Relaxed surfaces of PtRhCo2 (Cmcm)

Miller indices refer to the conventional cell with roughly a = 5.4 Å, b = 9.1 Å, c = 4.3 Å. A slab's termination, or an adsorbate's site, needn't be the most stable one. Unless it was free, the lattice is the bulk crystal's, which may come from another functional.

A (001) slab (12 Co, 6 Pt and 6 Rh atoms, net moment 34.3 μB), relaxed in r2SCAN:
24
Lattice="5.2804 0 0 -2.5184 4.6412 0 0 0 24.903" pbc="T T F"
Pt 2.62 1.583 7.143
Rh -1.235 3.877 7.202
Co 0.028 1.498 7.254
Co 1.458 3.902 7.254
Co 1.317 0.714 9.254
Rh 4.028 0.745 9.274
Pt 0.169 3.042 9.3
Co 2.763 3.144 9.254
Co 0.011 1.472 11.395
Pt 2.598 1.596 11.384
Rh -1.262 3.894 11.394
Co 1.473 3.93 11.395
Co 1.289 0.712 13.508
Rh 4.025 0.747 13.509
Pt 0.164 3.045 13.519
Co 2.751 3.169 13.508
Co -0.001 1.497 15.649
Pt 2.593 1.599 15.603
Rh -1.266 3.896 15.629
Co 1.445 3.928 15.649
Co 1.304 0.739 17.649
Co 2.734 3.143 17.649
Rh 3.997 0.764 17.701
Pt 0.142 3.058 17.76

A (001) slab with O added as an adsorbate (36 Co, 1 O, 18 Pt and 18 Rh atoms, net moment 101.6 μB), relaxed in r2SCAN with the first 36 atoms held:
73
Lattice="-7.7989 4.6412 0 -0.2436 -9.2824 0 0 0 24.903" pbc="T T F"
Pt -5.422 -3.058 5.893
Pt -0.142 -3.058 5.893
Pt -2.66 1.583 5.893
Co -0.216 -7.784 6.004
Co -4.066 -5.38 6.004
Rh -1.479 -5.405 5.952
Co -2.734 -3.143 6.004
Rh -3.997 -0.764 5.952
Co -6.584 -0.739 6.004
Co -1.304 -0.739 6.004
Co -5.253 1.498 6.004
Rh -6.515 3.877 5.952
Co -2.761 -6.139 8.004
Co -6.726 -3.928 8.004
Rh -4.015 -3.896 8.024
Co -1.445 -3.928 8.004
Pt -7.874 -1.599 8.05
Pt -2.593 -1.599 8.05
Co -5.28 -1.497 8.004
Rh -6.533 0.745 8.024
Co -3.964 0.714 8.004
Rh -1.253 0.745 8.024
Pt -5.111 3.042 8.05
Co -7.798 3.144 8.004
Co -0.233 -7.81 10.145
Co -4.051 -5.353 10.145
Rh -1.506 -5.389 10.144
Co -2.751 -3.169 10.145
Pt -5.445 -3.045 10.134
Pt -0.164 -3.045 10.134
Co -6.569 -0.712 10.145
Rh -4.025 -0.747 10.144
Co -1.289 -0.712 10.145
Co -5.27 1.472 10.145
Pt -2.683 1.596 10.134
Rh -6.543 3.894 10.144
Co -2.782 -6.105 12.248
Co -4.003 0.716 12.248
Co -6.759 -3.921 12.273
Rh -4.027 -3.884 12.255
Co -1.475 -3.916 12.252
Pt -7.885 -1.595 12.263
Pt -2.602 -1.591 12.263
Co -5.303 -1.477 12.252
Rh -6.549 0.751 12.255
Rh -1.268 0.755 12.261
Pt -5.128 3.052 12.273
Co -7.82 3.169 12.273
Pt -2.702 1.608 14.345
Co -0.261 -7.789 14.403
Rh -1.514 -5.382 14.356
Co -4.086 -5.347 14.382
Co -2.763 -3.141 14.387
Pt -5.454 -3.048 14.368
Pt -0.166 -3.034 14.368
Co -6.599 -0.714 14.387
Rh -4.034 -0.743 14.356
Co -1.32 -0.696 14.403
Co -5.291 1.501 14.382
Rh -6.569 3.91 14.394
Co -2.774 -6.125 16.385
Rh -4.018 -3.89 16.45
Co -1.461 -3.918 16.403
Co -5.295 -1.488 16.403
Co -3.982 0.719 16.385
Co -6.663 -3.836 16.517
Pt -2.65 -1.599 16.481
Co -0.049 -1.595 16.517
Pt -7.9 -1.548 16.481
Rh -6.539 0.747 16.45
Rh -1.361 0.811 16.487
Pt -5.098 3.035 16.47
O -7.919 -4.714 17.567

A (001) slab with O added as an adsorbate (36 Co, 1 O, 18 Pt and 18 Rh atoms, net moment 101.5 μB), relaxed in r2SCAN with the first 36 atoms held:
73
Lattice="-7.7989 4.6412 0 -0.2436 -9.2824 0 0 0 24.903" pbc="T T F"
Pt -5.422 -3.058 5.893
Pt -0.142 -3.058 5.893
Pt -2.66 1.583 5.893
Co -0.216 -7.784 6.004
Co -4.066 -5.38 6.004
Rh -1.479 -5.405 5.952
Co -2.734 -3.143 6.004
Rh -3.997 -0.764 5.952
Co -6.584 -0.739 6.004
Co -1.304 -0.739 6.004
Co -5.253 1.498 6.004
Rh -6.515 3.877 5.952
Co -2.761 -6.139 8.004
Co -6.726 -3.928 8.004
Rh -4.015 -3.896 8.024
Co -1.445 -3.928 8.004
Pt -7.874 -1.599 8.05
Pt -2.593 -1.599 8.05
Co -5.28 -1.497 8.004
Rh -6.533 0.745 8.024
Co -3.964 0.714 8.004
Rh -1.253 0.745 8.024
Pt -5.111 3.042 8.05
Co -7.798 3.144 8.004
Co -0.233 -7.81 10.145
Co -4.051 -5.353 10.145
Rh -1.506 -5.389 10.144
Co -2.751 -3.169 10.145
Pt -5.445 -3.045 10.134
Pt -0.164 -3.045 10.134
Co -6.569 -0.712 10.145
Rh -4.025 -0.747 10.144
Co -1.289 -0.712 10.145
Co -5.27 1.472 10.145
Pt -2.683 1.596 10.134
Rh -6.543 3.894 10.144
Co -2.791 -6.111 12.25
Co -1.484 -3.914 12.25
Rh -1.506 -8.527 12.257
Co -6.764 -3.915 12.258
Rh -4.022 -3.891 12.253
Pt -7.894 -1.587 12.272
Pt -2.613 -1.584 12.271
Co -5.309 -1.47 12.258
Rh -6.547 0.749 12.257
Co -4.004 0.717 12.254
Pt -5.135 3.052 12.271
Co -7.82 3.178 12.254
Pt -5.452 -3.04 14.338
Pt -0.183 -3.028 14.338
Pt -2.706 1.605 14.338
Co -0.251 -7.768 14.414
Rh -6.808 -5.362 14.387
Rh -1.536 -5.371 14.358
Co -4.1 -5.343 14.399
Co -2.783 -3.131 14.399
Co -6.615 -0.716 14.414
Rh -4.058 -0.741 14.387
Co -1.332 -0.698 14.39
Co -5.303 1.504 14.39
Co -2.823 -6.137 16.381
Co -1.477 -3.874 16.381
Co -0.044 -1.482 16.39
Co -3.999 0.746 16.39
Rh -6.602 0.792 16.442
Rh -1.326 0.784 16.442
Pt -0.202 -6.165 16.499
Co -6.808 -3.91 16.478
Rh -3.988 -3.912 16.512
Pt -2.608 -1.558 16.487
Co -5.335 -1.434 16.478
Pt -5.155 3.036 16.487
O -5.519 -3.001 17.487

A (001) slab with O added as an adsorbate (36 Co, 1 O, 18 Pt and 18 Rh atoms, net moment 101.7 μB), relaxed in r2SCAN with the first 36 atoms held:
73
Lattice="-7.7989 4.6412 0 -0.2436 -9.2824 0 0 0 24.903" pbc="T T F"
Pt -5.422 -3.058 5.893
Pt -0.142 -3.058 5.893
Pt -2.66 1.583 5.893
Co -0.216 -7.784 6.004
Co -4.066 -5.38 6.004
Rh -1.479 -5.405 5.952
Co -2.734 -3.143 6.004
Rh -3.997 -0.764 5.952
Co -6.584 -0.739 6.004
Co -1.304 -0.739 6.004
Co -5.253 1.498 6.004
Rh -6.515 3.877 5.952
Co -2.761 -6.139 8.004
Co -6.726 -3.928 8.004
Rh -4.015 -3.896 8.024
Co -1.445 -3.928 8.004
Pt -7.874 -1.599 8.05
Pt -2.593 -1.599 8.05
Co -5.28 -1.497 8.004
Rh -6.533 0.745 8.024
Co -3.964 0.714 8.004
Rh -1.253 0.745 8.024
Pt -5.111 3.042 8.05
Co -7.798 3.144 8.004
Co -0.233 -7.81 10.145
Co -4.051 -5.353 10.145
Rh -1.506 -5.389 10.144
Co -2.751 -3.169 10.145
Pt -5.445 -3.045 10.134
Pt -0.164 -3.045 10.134
Co -6.569 -0.712 10.145
Rh -4.025 -0.747 10.144
Co -1.289 -0.712 10.145
Co -5.27 1.472 10.145
Pt -2.683 1.596 10.134
Rh -6.543 3.894 10.144
Co -2.782 -6.106 12.249
Co -6.765 -3.925 12.249
Co -5.302 -1.464 12.248
Co -4.004 0.717 12.248
Rh -4.024 -3.887 12.254
Co -1.478 -3.919 12.27
Pt -7.888 -1.59 12.267
Pt -2.609 -1.59 12.271
Rh -1.265 0.75 12.254
Rh -6.549 0.755 12.26
Pt -5.126 3.05 12.267
Co -7.821 3.168 12.27
Pt -5.468 -3.03 14.332
Pt -2.707 1.61 14.332
Co -0.26 -7.776 14.386
Rh -1.519 -5.377 14.382
Co -4.094 -5.345 14.386
Co -2.774 -3.131 14.405
Pt -0.179 -3.036 14.38
Co -6.608 -0.701 14.398
Rh -4.028 -0.745 14.373
Co -1.333 -0.709 14.405
Co -5.297 1.501 14.398
Rh -6.559 3.9 14.382
Rh -1.551 -8.467 16.431
Co -2.808 -6.139 16.392
Co -6.748 -3.886 16.392
Rh -4.102 -3.881 16.431
Co -5.322 -1.481 16.385
Co -3.999 0.743 16.385
Co -1.517 -3.964 16.48
Pt -7.905 -1.581 16.492
Rh -6.514 0.734 16.47
Pt -5.142 3.061 16.492
Co -7.8 3.224 16.48
Pt -2.716 -1.526 16.564
O -1.072 -2.504 17.542
